Relaxed structures: amorphous Si68Ca32 oxide

A learned potential made each cell by melting and quenching, and DFT then relaxed it at 0 K.

A cell of the glass, with its volume free (Ca12O64Si26), relaxed in r2SCAN+rVV10:
102
Lattice="11.2792 0 0 0 11.2792 0 0 0 11.2792" pbc="T T T"
O 8.23 9.858 0.003
O 10.159 1.152 0.119
O 2.88 6.616 0.118
O 5.177 9.593 0.227
Ca 7.789 0.814 0.807
Si 11.237 4.849 0.898
Si 3.756 10.214 0.904
O 4.963 5.291 1.002
Si 8.269 4.351 1.342
O 8.197 2.791 1.416
O 9.761 5.019 1.513
O 0.764 0.073 1.726
Si 10.735 0.902 1.674
O 4.082 0.234 1.825
O 3.059 9.13 1.8
O 1.124 4.762 2.034
Ca 7.306 8.981 1.958
O 10.882 2.388 2.342
O 7.335 5.2 2.376
Si 5.768 5.655 2.354
O 6.597 11.108 2.393
Ca 2.46 7.109 2.496
O 9.442 0.24 2.556
O 5.829 7.224 2.632
Si 5.28 0.57 2.865
O 0.566 8.145 2.878
O 5.328 2.171 3.027
O 9.029 8.102 3.245
Ca 1.634 10.172 3.235
O 2.93 3.268 3.29
Si 1.715 4.326 3.528
O 5.024 4.806 3.521
Si 4.47 3.307 3.848
Si 10.534 8.361 3.761
Si 10.596 2.71 3.902
O 9.215 3.515 4.092
O 10.704 9.976 4.209
Si 9.661 11.227 4.204
O 2.163 5.672 4.256
O 4.794 11.18 4.329
O 0.566 3.586 4.414
Ca 7.406 6.861 4.388
O 3.427 8.848 4.571
O 10.533 1.277 4.705
O 6.285 8.917 4.725
Si 4.896 9.616 4.841
O 10.833 7.585 5.197
O 8.49 11.057 5.278
O 4.555 2.932 5.398
O 7.19 4.765 5.361
Si 8.647 4.128 5.497
O 2.143 10.743 5.809
O 9.62 5.43 5.853
Si 2.888 9.265 6.123
Si 9.794 6.999 6.299
O 8.367 7.704 6.268
Ca 4.231 1.088 6.442
Ca 1.547 6.03 6.453
O 4.46 9.829 6.474
O 8.943 3.102 6.69
Ca 7.426 9.563 6.661
Ca 5.767 4.148 6.934
O 2.019 8.251 6.907
O 1.616 1.715 6.994
Si 1.294 0.124 7.075
Ca 9.264 0.988 7.153
O 11.095 10.924 7.184
O 3.568 4.982 7.297
O 0.48 4.131 7.439
O 6.227 1.585 7.511
O 10.528 6.938 7.727
Si 1.094 2.839 8.098
Ca 9.728 4.754 8.156
O 2.165 10.887 8.371
O 7.383 4.611 8.527
Ca 11.139 9.005 8.487
O 8.837 10.192 8.518
Si 3.029 4.728 8.766
O 11.24 2.033 9.034
O 2.404 3.22 8.984
O 4.456 0.682 9.089
Si 5.989 1.322 9.071
O 1.901 5.869 9.125
O 4.072 9.297 9.171
O 6.647 9.049 9.259
Si 3.378 10.751 9.415
O 7.018 0.291 9.81
O 8.948 2.898 9.77
Si 7.827 10.103 9.766
Si 7.476 3.774 9.865
O 4.214 4.846 9.873
O 6.263 2.654 9.996
O 1.184 8.304 10.029
Si 5.283 8.751 10.094
Si 10.389 2.415 10.394
Si 1.526 6.833 10.411
O 5.263 7.183 10.405
O 2.913 10.836 10.935
Si 4.342 5.989 10.989
O 11.201 3.609 11.099
O 7.679 4.769 11.124
O 0.326 6.132 11.268
